Relaxed structures from a DFT study of these cases:
- a 2-atom Ru cluster on TiN(111), with a full layer of O in the places of the next N
- a single Ru adatom on TiN(111), with a full layer of O in the places of the next N
- a 3-atom Ru cluster on TiN(111), with a full layer of O in the places of the next N
- a 4-atom Ru cluster on TiN(111), with a full layer of O in the places of the next N
- a 5-atom Ru cluster on TiN(111), with a full layer of O in the places of the next N
- a 6-atom Ru cluster on TiN(111), with a full layer of O in the places of the next N

They can include metastable forms and reference structures, such as a clean host or a free molecule. Learned potentials proposed many of the starting structures, and made any amorphous part.

A slab (N36O24RuTi48, net moment 2.1 μB), relaxed in r2SCAN+rVV10 with the first 48 atoms held:
109
Lattice="10.3475 0 0 -5.1737 8.9612 0 0 0 27.7" pbc="T T F"
O 1.725 0 2
O 6.898 0 2
O -0.862 1.494 2
O 4.311 1.494 2
O 1.725 2.987 2
O 6.898 2.987 2
O -0.862 4.481 2
O 4.311 4.481 2
O -3.449 5.974 2
O 1.725 5.974 2
O -0.862 7.468 2
O 4.311 7.468 2
Ti 3.449 0 2.95
Ti 8.623 0 2.95
Ti 0.862 1.494 2.95
Ti 6.036 1.494 2.95
Ti -1.725 2.987 2.95
Ti 3.449 2.987 2.95
Ti 0.862 4.481 2.95
Ti 6.036 4.481 2.95
Ti -1.725 5.974 2.95
Ti 3.449 5.974 2.95
Ti -4.312 7.468 2.95
Ti 0.862 7.468 2.95
N 0 0 4.17
N 5.174 0 4.17
N 2.587 1.494 4.17
N 7.761 1.494 4.17
N 0 2.987 4.17
N 5.174 2.987 4.17
N -2.587 4.481 4.17
N 2.587 4.481 4.17
N 0 5.974 4.17
N 5.174 5.974 4.17
N -2.587 7.468 4.17
N 2.587 7.468 4.17
Ti 1.725 0 5.389
Ti 6.898 0 5.389
Ti -0.862 1.494 5.389
Ti 4.311 1.494 5.389
Ti 1.725 2.987 5.389
Ti 6.898 2.987 5.389
Ti -0.862 4.481 5.389
Ti 4.311 4.481 5.389
Ti -3.449 5.974 5.389
Ti 1.725 5.974 5.389
Ti -0.862 7.468 5.389
Ti 4.311 7.468 5.389
N 3.448 0.002 6.608
N 8.625 0.004 6.604
N 0.864 1.496 6.612
N 6.032 1.494 6.604
N -1.723 2.987 6.608
N 3.447 2.987 6.612
N 0.864 4.479 6.612
N 6.032 4.481 6.604
N -1.723 5.971 6.604
N 3.448 5.973 6.609
N -4.309 7.471 6.604
N 0.864 7.464 6.604
Ti 2.586 1.494 7.83
Ti 7.752 1.494 7.802
Ti 0 2.987 7.83
Ti 5.186 2.987 7.809
Ti 2.587 4.481 7.831
Ti 7.752 4.481 7.802
Ti -0.006 5.985 7.808
Ti 5.178 5.982 7.801
Ti -2.583 7.46 7.801
Ti 2.591 7.476 7.801
Ti 0.004 8.954 7.802
Ti 5.168 8.951 7.808
N 6.898 0.001 9.048
N -3.449 5.974 9.048
N 1.722 0.004 9.058
N -0.857 1.494 9.059
N 4.309 1.498 9.059
N 1.725 2.987 9.072
N 6.894 2.987 9.051
N -0.857 4.481 9.059
N 4.309 4.477 9.06
N 1.723 5.971 9.059
N -0.86 7.464 9.051
N 4.314 7.472 9.051
Ti 8.633 0.027 10.288
Ti 0.874 1.514 10.319
Ti 6.008 1.489 10.289
Ti 3.425 2.988 10.32
Ti 8.559 2.988 10.279
Ti 0.874 4.462 10.319
Ti 6.009 4.486 10.288
Ti -1.714 5.948 10.289
Ti 3.481 6.03 10.281
Ti 0.881 7.447 10.288
Ti -4.293 7.49 10.289
Ti -1.692 8.906 10.279
O 0.002 0.003 11.238
O 7.743 1.489 11.223
O 5.17 2.988 11.239
O 7.744 4.486 11.223
O 0.002 5.971 11.239
O 5.187 5.988 11.223
O -2.583 7.45 11.223
O 2.591 7.487 11.223
O 0.013 8.949 11.223
O 2.658 1.367 11.318
O -0.143 2.987 11.317
O 2.659 4.61 11.319
Ru 1.728 2.988 12.267

A slab (N36O24RuTi48, net moment 2.1 μB), relaxed in RPBE with the first 48 atoms held:
109
Lattice="10.3475 0 0 -5.1737 8.9612 0 0 0 27.7" pbc="T T F"
O 1.725 0 2
O 6.898 0 2
O -0.862 1.494 2
O 4.311 1.494 2
O 1.725 2.987 2
O 6.898 2.987 2
O -0.862 4.481 2
O 4.311 4.481 2
O -3.449 5.974 2
O 1.725 5.974 2
O -0.862 7.468 2
O 4.311 7.468 2
Ti 3.449 0 2.95
Ti 8.623 0 2.95
Ti 0.862 1.494 2.95
Ti 6.036 1.494 2.95
Ti -1.725 2.987 2.95
Ti 3.449 2.987 2.95
Ti 0.862 4.481 2.95
Ti 6.036 4.481 2.95
Ti -1.725 5.974 2.95
Ti 3.449 5.974 2.95
Ti -4.312 7.468 2.95
Ti 0.862 7.468 2.95
N 0 0 4.17
N 5.174 0 4.17
N 2.587 1.494 4.17
N 7.761 1.494 4.17
N 0 2.987 4.17
N 5.174 2.987 4.17
N -2.587 4.481 4.17
N 2.587 4.481 4.17
N 0 5.974 4.17
N 5.174 5.974 4.17
N -2.587 7.468 4.17
N 2.587 7.468 4.17
Ti 1.725 0 5.389
Ti 6.898 0 5.389
Ti -0.862 1.494 5.389
Ti 4.311 1.494 5.389
Ti 1.725 2.987 5.389
Ti 6.898 2.987 5.389
Ti -0.862 4.481 5.389
Ti 4.311 4.481 5.389
Ti -3.449 5.974 5.389
Ti 1.725 5.974 5.389
Ti -0.862 7.468 5.389
Ti 4.311 7.468 5.389
N 3.448 0.002 6.641
N 8.625 0.004 6.637
N 0.864 1.496 6.645
N 6.032 1.494 6.636
N -1.723 2.987 6.641
N 3.446 2.987 6.645
N 0.864 4.478 6.645
N 6.032 4.481 6.637
N -1.723 5.971 6.636
N 3.448 5.973 6.641
N -4.309 7.471 6.636
N 0.864 7.465 6.636
Ti 2.586 1.494 7.886
Ti 7.753 1.494 7.858
Ti 0.001 2.987 7.885
Ti 5.186 2.987 7.863
Ti 2.586 4.48 7.886
Ti 7.752 4.481 7.858
Ti -0.006 5.985 7.863
Ti 5.178 5.981 7.857
Ti -2.583 7.461 7.858
Ti 2.591 7.475 7.858
Ti 0.004 8.954 7.857
Ti 5.168 8.95 7.863
N 1.721 0.006 9.134
N 6.898 0 9.121
N -0.856 1.494 9.134
N 4.308 1.499 9.134
N 6.897 2.987 9.126
N -0.856 4.481 9.134
N 4.308 4.475 9.134
N -3.449 5.974 9.121
N 1.722 5.969 9.134
N -0.861 7.466 9.126
N 4.312 7.469 9.126
N 1.725 2.987 9.15
Ti 8.631 0.025 10.381
Ti 0.872 1.511 10.414
Ti 6.011 1.488 10.381
Ti 3.43 2.987 10.415
Ti 8.564 2.987 10.374
Ti 0.872 4.464 10.414
Ti 6.01 4.486 10.38
Ti -1.716 5.949 10.381
Ti 3.479 6.025 10.374
Ti 0.88 7.448 10.38
Ti -4.294 7.487 10.381
Ti -1.695 8.911 10.373
O 7.743 1.487 11.348
O 7.743 4.487 11.348
O 5.188 5.987 11.348
O -2.584 7.449 11.348
O 2.59 7.486 11.348
O 0.014 8.949 11.348
O 0 0 11.365
O 5.173 2.987 11.365
O 0 5.974 11.365
O 2.662 1.364 11.459
O -0.151 2.987 11.459
O 2.662 4.611 11.46
Ru 1.724 2.988 12.401

A slab (N36O24RuTi48, net moment 1.7 μB), relaxed in PBEsol with the first 48 atoms held:
109
Lattice="10.3475 0 0 -5.1737 8.9612 0 0 0 27.7" pbc="T T F"
O 1.725 0 2
O 6.898 0 2
O -0.862 1.494 2
O 4.311 1.494 2
O 1.725 2.987 2
O 6.898 2.987 2
O -0.862 4.481 2
O 4.311 4.481 2
O -3.449 5.974 2
O 1.725 5.974 2
O -0.862 7.468 2
O 4.311 7.468 2
Ti 3.449 0 2.95
Ti 8.623 0 2.95
Ti 0.862 1.494 2.95
Ti 6.036 1.494 2.95
Ti -1.725 2.987 2.95
Ti 3.449 2.987 2.95
Ti 0.862 4.481 2.95
Ti 6.036 4.481 2.95
Ti -1.725 5.974 2.95
Ti 3.449 5.974 2.95
Ti -4.312 7.468 2.95
Ti 0.862 7.468 2.95
N 0 0 4.17
N 5.174 0 4.17
N 2.587 1.494 4.17
N 7.761 1.494 4.17
N 0 2.987 4.17
N 5.174 2.987 4.17
N -2.587 4.481 4.17
N 2.587 4.481 4.17
N 0 5.974 4.17
N 5.174 5.974 4.17
N -2.587 7.468 4.17
N 2.587 7.468 4.17
Ti 1.725 0 5.389
Ti 6.898 0 5.389
Ti -0.862 1.494 5.389
Ti 4.311 1.494 5.389
Ti 1.725 2.987 5.389
Ti 6.898 2.987 5.389
Ti -0.862 4.481 5.389
Ti 4.311 4.481 5.389
Ti -3.449 5.974 5.389
Ti 1.725 5.974 5.389
Ti -0.862 7.468 5.389
Ti 4.311 7.468 5.389
N 3.448 0.002 6.594
N 8.625 0.004 6.591
N 0.864 1.496 6.597
N 6.032 1.494 6.591
N -1.723 2.987 6.594
N 3.447 2.987 6.597
N 0.863 4.479 6.597
N 6.032 4.481 6.591
N -1.723 5.971 6.591
N 3.448 5.973 6.595
N -4.309 7.471 6.591
N 0.864 7.464 6.591
Ti 2.587 1.494 7.806
Ti 7.752 1.494 7.78
Ti 0 2.987 7.806
Ti 5.184 2.987 7.782
Ti 2.587 4.48 7.806
Ti 7.752 4.481 7.78
Ti -0.005 5.983 7.782
Ti 5.178 5.982 7.78
Ti -2.583 7.461 7.78
Ti 2.591 7.475 7.78
Ti 0.004 8.954 7.78
Ti 5.169 8.953 7.782
N 1.723 0.004 9.025
N 6.898 0 9.013
N -0.858 1.494 9.025
N 4.309 1.498 9.025
N 1.725 2.987 9.023
N 6.899 2.987 9.019
N -0.858 4.48 9.025
N 4.309 4.477 9.025
N -3.449 5.974 9.013
N 1.723 5.97 9.025
N -0.862 7.468 9.019
N 4.311 7.467 9.019
Ti 8.631 0.021 10.243
Ti 6.014 1.491 10.243
Ti 8.574 2.987 10.246
Ti 6.014 4.484 10.243
Ti -1.716 5.954 10.243
Ti 3.474 6.016 10.246
Ti -4.298 7.485 10.243
Ti 0.876 7.45 10.244
Ti -1.7 8.919 10.246
Ti 0.868 1.504 10.264
Ti 3.437 2.987 10.264
Ti 0.868 4.47 10.264
O -0.001 -0.001 11.192
O 7.744 1.487 11.179
O 5.175 2.987 11.192
O 7.744 4.487 11.179
O 0 5.975 11.192
O 5.188 5.985 11.179
O -2.584 7.45 11.179
O 2.589 7.485 11.179
O 0.014 8.95 11.179
O 2.66 1.368 11.304
O -0.145 2.987 11.305
O 2.66 4.607 11.304
Ru 1.725 2.988 12.135

A slab (N36O24Ru2Ti48, net moment 4.5 μB), relaxed in r2SCAN+rVV10 with the first 48 atoms held:
110
Lattice="10.3475 0 0 -5.1737 8.9612 0 0 0 27.7" pbc="T T F"
O 1.725 0 2
O 6.898 0 2
O -0.862 1.494 2
O 4.311 1.494 2
O 1.725 2.987 2
O 6.898 2.987 2
O -0.862 4.481 2
O 4.311 4.481 2
O -3.449 5.974 2
O 1.725 5.974 2
O -0.862 7.468 2
O 4.311 7.468 2
Ti 3.449 0 2.95
Ti 8.623 0 2.95
Ti 0.862 1.494 2.95
Ti 6.036 1.494 2.95
Ti -1.725 2.987 2.95
Ti 3.449 2.987 2.95
Ti 0.862 4.481 2.95
Ti 6.036 4.481 2.95
Ti -1.725 5.974 2.95
Ti 3.449 5.974 2.95
Ti -4.312 7.468 2.95
Ti 0.862 7.468 2.95
N 0 0 4.17
N 5.174 0 4.17
N 2.587 1.494 4.17
N 7.761 1.494 4.17
N 0 2.987 4.17
N 5.174 2.987 4.17
N -2.587 4.481 4.17
N 2.587 4.481 4.17
N 0 5.974 4.17
N 5.174 5.974 4.17
N -2.587 7.468 4.17
N 2.587 7.468 4.17
Ti 1.725 0 5.389
Ti 6.898 0 5.389
Ti -0.862 1.494 5.389
Ti 4.311 1.494 5.389
Ti 1.725 2.987 5.389
Ti 6.898 2.987 5.389
Ti -0.862 4.481 5.389
Ti 4.311 4.481 5.389
Ti -3.449 5.974 5.389
Ti 1.725 5.974 5.389
Ti -0.862 7.468 5.389
Ti 4.311 7.468 5.389
N 3.45 0.001 6.611
N 0.864 1.494 6.609
N 6.034 1.489 6.61
N 3.45 2.988 6.608
N 8.621 2.984 6.606
N 0.862 4.479 6.608
N 6.035 4.482 6.609
N -1.726 5.973 6.608
N 3.449 5.976 6.611
N -4.311 7.469 6.608
N 0.86 7.463 6.608
N 3.447 8.957 6.61
Ti 10.343 0 7.814
Ti 2.584 1.498 7.825
Ti 7.759 1.491 7.805
Ti -0.011 2.982 7.817
Ti 5.176 2.983 7.813
Ti 2.584 4.478 7.821
Ti 7.762 4.469 7.817
Ti -0.006 5.964 7.831
Ti 5.179 5.974 7.825
Ti -2.588 7.464 7.821
Ti 2.58 7.47 7.835
Ti 0.005 8.956 7.835
N 4.304 1.495 9.059
N 9.482 1.496 9.057
N 1.73 2.981 9.054
N 6.902 2.986 9.057
N -0.863 4.479 9.054
N 4.311 4.477 9.062
N 1.73 5.984 9.061
N 6.89 5.976 9.054
N -0.856 7.478 9.061
N 4.316 7.463 9.059
N -3.452 8.959 9.062
N 1.721 8.954 9.062
Ti -1.708 3.016 10.238
Ti 0.899 4.49 10.234
Ti -1.735 6.011 10.234
Ti 0.885 1.483 10.294
Ti 6.021 1.477 10.257
Ti 3.475 2.987 10.319
Ti 6.015 4.495 10.294
Ti 3.436 5.979 10.307
Ti 0.846 7.439 10.323
Ti -4.324 7.49 10.319
Ti 3.442 8.94 10.257
Ti -1.714 8.952 10.307
O -0.01 0.016 11.245
O 2.597 1.494 11.235
O 5.192 2.987 11.245
O 2.6 4.473 11.236
O 5.169 5.983 11.235
O -2.6 7.475 11.236
O 2.58 7.467 11.248
O 0.002 8.955 11.248
O 7.75 1.475 11.322
O 0.071 2.97 11.299
O 7.71 4.533 11.299
O -0.028 5.925 11.286
Ru -1.21 3.88 12.718
Ru 8.073 2.035 13.274

A slab (N36O24Ru2Ti48, net moment 4.5 μB), relaxed in r2SCAN+rVV10 with the first 48 atoms held:
110
Lattice="10.3475 0 0 -5.1737 8.9612 0 0 0 27.7" pbc="T T F"
O 1.725 0 2
O 6.898 0 2
O -0.862 1.494 2
O 4.311 1.494 2
O 1.725 2.987 2
O 6.898 2.987 2
O -0.862 4.481 2
O 4.311 4.481 2
O -3.449 5.974 2
O 1.725 5.974 2
O -0.862 7.468 2
O 4.311 7.468 2
Ti 3.449 0 2.95
Ti 8.623 0 2.95
Ti 0.862 1.494 2.95
Ti 6.036 1.494 2.95
Ti -1.725 2.987 2.95
Ti 3.449 2.987 2.95
Ti 0.862 4.481 2.95
Ti 6.036 4.481 2.95
Ti -1.725 5.974 2.95
Ti 3.449 5.974 2.95
Ti -4.312 7.468 2.95
Ti 0.862 7.468 2.95
N 0 0 4.17
N 5.174 0 4.17
N 2.587 1.494 4.17
N 7.761 1.494 4.17
N 0 2.987 4.17
N 5.174 2.987 4.17
N -2.587 4.481 4.17
N 2.587 4.481 4.17
N 0 5.974 4.17
N 5.174 5.974 4.17
N -2.587 7.468 4.17
N 2.587 7.468 4.17
Ti 1.725 0 5.389
Ti 6.898 0 5.389
Ti -0.862 1.494 5.389
Ti 4.311 1.494 5.389
Ti 1.725 2.987 5.389
Ti 6.898 2.987 5.389
Ti -0.862 4.481 5.389
Ti 4.311 4.481 5.389
Ti -3.449 5.974 5.389
Ti 1.725 5.974 5.389
Ti -0.862 7.468 5.389
Ti 4.311 7.468 5.389
N 3.447 0.002 6.607
N 0.859 1.497 6.61
N 6.037 1.492 6.609
N -1.724 2.986 6.61
N 3.446 2.991 6.61
N 0.859 4.484 6.608
N 6.036 4.479 6.607
N -1.727 5.975 6.608
N 3.449 5.972 6.61
N 0.862 7.469 6.608
N 6.035 7.465 6.609
N 3.449 8.96 6.607
Ti 0.001 0.002 7.813
Ti 5.162 0.003 7.816
Ti 2.583 1.494 7.804
Ti 7.756 1.487 7.824
Ti 0.003 2.99 7.835
Ti 5.168 2.985 7.811
Ti 2.579 4.477 7.833
Ti 7.759 4.482 7.822
Ti -0.007 5.982 7.831
Ti 5.178 5.972 7.825
Ti -2.587 7.477 7.818
Ti 2.584 7.468 7.821
N 1.728 0.001 9.057
N 6.903 0.006 9.053
N 4.308 1.49 9.056
N 9.478 1.492 9.059
N 1.721 2.993 9.061
N 6.895 2.988 9.061
N -0.857 4.47 9.06
N 4.315 4.485 9.058
N 1.73 5.963 9.06
N 6.889 5.971 9.054
N -0.864 7.469 9.054
N 4.31 7.471 9.061
Ti -1.735 5.937 10.233
Ti 0.898 7.459 10.232
Ti -1.707 8.93 10.238
Ti 8.649 0.002 10.317
Ti 0.848 1.509 10.258
Ti 6.06 1.507 10.296
Ti -1.712 2.998 10.307
Ti 3.442 3.009 10.259
Ti 0.845 4.511 10.321
Ti 6.024 4.462 10.316
Ti 3.435 5.973 10.309
Ti 6.015 7.453 10.292
O 0.017 0 11.245
O 7.769 1.492 11.234
O 0.002 2.992 11.247
O 5.163 2.97 11.243
O 2.581 4.48 11.247
O 7.746 4.471 11.235
O 5.167 5.963 11.234
O 2.599 7.475 11.235
O 5.246 0.018 11.3
O 2.575 1.513 11.32
O -0.028 6.022 11.285
O -2.639 7.413 11.301
Ru -1.212 8.075 12.714
Ru 2.899 0.954 13.277

A slab (N36O24Ru2Ti48, net moment 4.5 μB), relaxed in r2SCAN+rVV10 with the first 48 atoms held:
110
Lattice="10.3475 0 0 -5.1737 8.9612 0 0 0 27.7" pbc="T T F"
O 1.725 0 2
O 6.898 0 2
O -0.862 1.494 2
O 4.311 1.494 2
O 1.725 2.987 2
O 6.898 2.987 2
O -0.862 4.481 2
O 4.311 4.481 2
O -3.449 5.974 2
O 1.725 5.974 2
O -0.862 7.468 2
O 4.311 7.468 2
Ti 3.449 0 2.95
Ti 8.623 0 2.95
Ti 0.862 1.494 2.95
Ti 6.036 1.494 2.95
Ti -1.725 2.987 2.95
Ti 3.449 2.987 2.95
Ti 0.862 4.481 2.95
Ti 6.036 4.481 2.95
Ti -1.725 5.974 2.95
Ti 3.449 5.974 2.95
Ti -4.312 7.468 2.95
Ti 0.862 7.468 2.95
N 0 0 4.17
N 5.174 0 4.17
N 2.587 1.494 4.17
N 7.761 1.494 4.17
N 0 2.987 4.17
N 5.174 2.987 4.17
N -2.587 4.481 4.17
N 2.587 4.481 4.17
N 0 5.974 4.17
N 5.174 5.974 4.17
N -2.587 7.468 4.17
N 2.587 7.468 4.17
Ti 1.725 0 5.389
Ti 6.898 0 5.389
Ti -0.862 1.494 5.389
Ti 4.311 1.494 5.389
Ti 1.725 2.987 5.389
Ti 6.898 2.987 5.389
Ti -0.862 4.481 5.389
Ti 4.311 4.481 5.389
Ti -3.449 5.974 5.389
Ti 1.725 5.974 5.389
Ti -0.862 7.468 5.389
Ti 4.311 7.468 5.389
N 8.621 0.001 6.608
N 0.862 1.496 6.608
N 6.035 1.492 6.609
N -1.727 2.99 6.607
N 3.45 2.986 6.608
N 0.864 4.48 6.609
N 6.033 4.485 6.61
N -1.727 5.979 6.61
N 3.45 5.973 6.61
N -4.314 7.472 6.609
N 0.863 7.467 6.608
N -1.725 8.96 6.61
Ti -0.007 0.012 7.834
Ti 5.179 0 7.823
Ti 2.585 1.495 7.823
Ti 7.761 1.505 7.817
Ti -0.01 2.992 7.817
Ti 5.177 2.991 7.811
Ti -2.589 4.485 7.806
Ti 2.584 4.477 7.824
Ti -0.005 5.973 7.812
Ti 5.178 5.98 7.837
Ti -2.594 7.466 7.838
Ti 2.587 7.47 7.823
N -0.864 1.496 9.056
N 4.311 1.497 9.061
N 1.73 2.993 9.054
N 6.902 2.989 9.057
N -0.866 4.478 9.058
N 4.305 4.48 9.059
N -3.453 5.98 9.063
N 1.722 5.976 9.061
N -0.858 7.473 9.059
N 4.316 7.457 9.061
N -3.442 8.951 9.061
N 1.716 8.96 9.053
Ti 0.901 1.481 10.235
Ti -1.706 2.954 10.24
Ti 3.44 8.922 10.233
Ti 6.011 1.479 10.294
Ti 3.473 2.989 10.315
Ti 0.887 4.496 10.294
Ti 6.023 4.498 10.261
Ti -1.733 5.994 10.262
Ti 3.461 5.987 10.313
Ti 0.848 7.448 10.314
Ti -4.328 7.495 10.314
Ti -1.74 8.955 10.312
O 2.601 1.502 11.236
O 5.191 2.987 11.244
O 2.598 4.481 11.234
O -0.009 5.959 11.245
O 5.175 5.978 11.249
O -2.591 7.468 11.25
O 2.574 7.46 11.237
O -0.006 8.952 11.235
O -0.033 0.056 11.293
O 7.7 1.435 11.301
O 0.08 3.009 11.302
O -2.596 4.496 11.324
Ru -1.191 2.063 12.687
Ru -2.247 3.907 13.276

A slab (N36O24Ru2Ti48), relaxed in r2SCAN+rVV10 with the first 48 atoms held:
110
Lattice="10.3475 0 0 -5.1737 8.9612 0 0 0 27.7" pbc="T T F"
O 1.725 0 2
O 6.898 0 2
O -0.862 1.494 2
O 4.311 1.494 2
O 1.725 2.987 2
O 6.898 2.987 2
O -0.862 4.481 2
O 4.311 4.481 2
O -3.449 5.974 2
O 1.725 5.974 2
O -0.862 7.468 2
O 4.311 7.468 2
Ti 3.449 0 2.95
Ti 8.623 0 2.95
Ti 0.862 1.494 2.95
Ti 6.036 1.494 2.95
Ti -1.725 2.987 2.95
Ti 3.449 2.987 2.95
Ti 0.862 4.481 2.95
Ti 6.036 4.481 2.95
Ti -1.725 5.974 2.95
Ti 3.449 5.974 2.95
Ti -4.312 7.468 2.95
Ti 0.862 7.468 2.95
N 0 0 4.17
N 5.174 0 4.17
N 2.587 1.494 4.17
N 7.761 1.494 4.17
N 0 2.987 4.17
N 5.174 2.987 4.17
N -2.587 4.481 4.17
N 2.587 4.481 4.17
N 0 5.974 4.17
N 5.174 5.974 4.17
N -2.587 7.468 4.17
N 2.587 7.468 4.17
Ti 1.725 0 5.389
Ti 6.898 0 5.389
Ti -0.862 1.494 5.389
Ti 4.311 1.494 5.389
Ti 1.725 2.987 5.389
Ti 6.898 2.987 5.389
Ti -0.862 4.481 5.389
Ti 4.311 4.481 5.389
Ti -3.449 5.974 5.389
Ti 1.725 5.974 5.389
Ti -0.862 7.468 5.389
Ti 4.311 7.468 5.389
N 0.864 1.483 6.603
N 6.034 1.494 6.598
N -1.722 2.996 6.607
N 3.45 2.986 6.598
N 0.856 4.482 6.611
N 6.043 4.494 6.609
N -1.731 5.982 6.616
N 3.455 5.981 6.607
N -4.302 7.467 6.616
N 0.853 7.463 6.603
N -1.731 8.95 6.61
N 3.453 8.957 6.611
Ti 5.188 0.006 7.781
Ti 2.585 1.509 7.781
Ti 7.754 1.504 7.771
Ti 0.008 2.965 7.783
Ti 5.182 3.002 7.768
Ti -2.576 4.488 7.822
Ti 2.599 4.48 7.771
Ti -0.011 5.974 7.826
Ti 5.174 5.987 7.822
Ti 2.564 7.463 7.783
Ti -5.169 8.952 7.826
Ti -2.591 7.461 7.887
N 1.712 0.018 9.027
N 4.328 1.522 9.019
N 9.489 1.485 9.041
N 1.723 2.981 9.038
N 6.894 2.976 9.029
N 4.304 4.472 9.029
N 1.715 5.973 9.041
N -0.841 7.467 9.027
N 1.72 8.957 9.038
N -0.87 4.485 9.06
N 6.898 5.973 9.105
N 4.319 7.463 9.06
Ti 3.478 0.051 10.213
Ti 0.888 1.426 10.343
Ti 6.051 1.504 10.3
Ti -1.691 2.965 10.295
Ti 3.45 3.005 10.3
Ti 0.845 4.466 10.272
Ti 6.039 4.485 10.274
Ti 3.413 5.993 10.295
Ti 0.791 7.456 10.343
Ti 3.445 8.939 10.272
Ti -1.778 5.971 10.419
Ti 6.06 7.42 10.419
O 7.768 1.495 11.191
O 0.003 2.969 11.21
O 5.166 2.974 11.198
O 7.745 4.352 11.212
O 2.584 4.488 11.191
O 5.071 5.896 11.212
O 2.569 7.462 11.21
O 10.209 0.027 11.326
O 5.318 0.105 11.341
O 2.605 1.671 11.341
O 0.092 5.868 11.326
O -2.988 6.773 11.966
Ru -1.108 7.582 12.047
Ru -3.227 8.806 12.047

A slab (N36O24Ru2Ti48, net moment 4.5 μB), relaxed in r2SCAN+rVV10 with the first 48 atoms held:
110
Lattice="10.3475 0 0 -5.1737 8.9612 0 0 0 27.7" pbc="T T F"
O 1.725 0 2
O 6.898 0 2
O -0.862 1.494 2
O 4.311 1.494 2
O 1.725 2.987 2
O 6.898 2.987 2
O -0.862 4.481 2
O 4.311 4.481 2
O -3.449 5.974 2
O 1.725 5.974 2
O -0.862 7.468 2
O 4.311 7.468 2
Ti 3.449 0 2.95
Ti 8.623 0 2.95
Ti 0.862 1.494 2.95
Ti 6.036 1.494 2.95
Ti -1.725 2.987 2.95
Ti 3.449 2.987 2.95
Ti 0.862 4.481 2.95
Ti 6.036 4.481 2.95
Ti -1.725 5.974 2.95
Ti 3.449 5.974 2.95
Ti -4.312 7.468 2.95
Ti 0.862 7.468 2.95
N 0 0 4.17
N 5.174 0 4.17
N 2.587 1.494 4.17
N 7.761 1.494 4.17
N 0 2.987 4.17
N 5.174 2.987 4.17
N -2.587 4.481 4.17
N 2.587 4.481 4.17
N 0 5.974 4.17
N 5.174 5.974 4.17
N -2.587 7.468 4.17
N 2.587 7.468 4.17
Ti 1.725 0 5.389
Ti 6.898 0 5.389
Ti -0.862 1.494 5.389
Ti 4.311 1.494 5.389
Ti 1.725 2.987 5.389
Ti 6.898 2.987 5.389
Ti -0.862 4.481 5.389
Ti 4.311 4.481 5.389
Ti -3.449 5.974 5.389
Ti 1.725 5.974 5.389
Ti -0.862 7.468 5.389
Ti 4.311 7.468 5.389
N 3.448 0 6.608
N 8.622 0 6.608
N 0.861 1.493 6.609
N 6.034 1.495 6.61
N -1.723 2.987 6.608
N 3.454 2.988 6.611
N 0.866 4.481 6.607
N 6.041 4.481 6.609
N -1.722 5.975 6.608
N 3.454 5.974 6.61
N 0.861 7.469 6.609
N 6.034 7.467 6.61
Ti -0.002 0.006 7.822
Ti 2.588 1.498 7.811
Ti 7.762 1.494 7.822
Ti 0.01 2.993 7.816
Ti 5.176 2.994 7.838
Ti -2.574 4.481 7.833
Ti 2.591 4.481 7.805
Ti 0.01 5.968 7.817
Ti 5.176 5.968 7.839
Ti -2.585 7.466 7.822
Ti 2.589 7.463 7.811
Ti -0.003 8.956 7.824
N 1.728 0.001 9.061
N 4.313 1.488 9.059
N 9.489 1.485 9.052
N 1.724 2.992 9.059
N 6.886 2.986 9.061
N -0.859 4.481 9.055
N 4.319 4.481 9.064
N 1.725 5.97 9.059
N 6.886 5.975 9.06
N -0.859 7.477 9.053
N 4.314 7.474 9.059
N 1.728 8.96 9.061
Ti 8.592 2.96 10.231
Ti 0.824 4.481 10.243
Ti -1.754 6.005 10.231
Ti 3.439 0.024 10.314
Ti 0.863 1.465 10.297
Ti 6.041 1.511 10.312
Ti 3.472 2.987 10.261
Ti 6.073 4.481 10.316
Ti 3.471 5.972 10.263
Ti 0.864 7.498 10.294
Ti 6.04 7.451 10.31
Ti 3.439 8.936 10.313
O 5.169 0.01 11.234
O 2.577 1.509 11.244
O 7.761 1.477 11.236
O 5.177 2.99 11.249
O 5.177 5.971 11.249
O -2.587 7.485 11.236
O 2.578 7.453 11.244
O 5.17 8.952 11.234
O -0.02 2.904 11.3
O -2.522 4.481 11.293
O 2.603 4.481 11.326
O -0.021 6.057 11.3
Ru -0.217 4.483 12.682
Ru 1.905 4.481 13.279
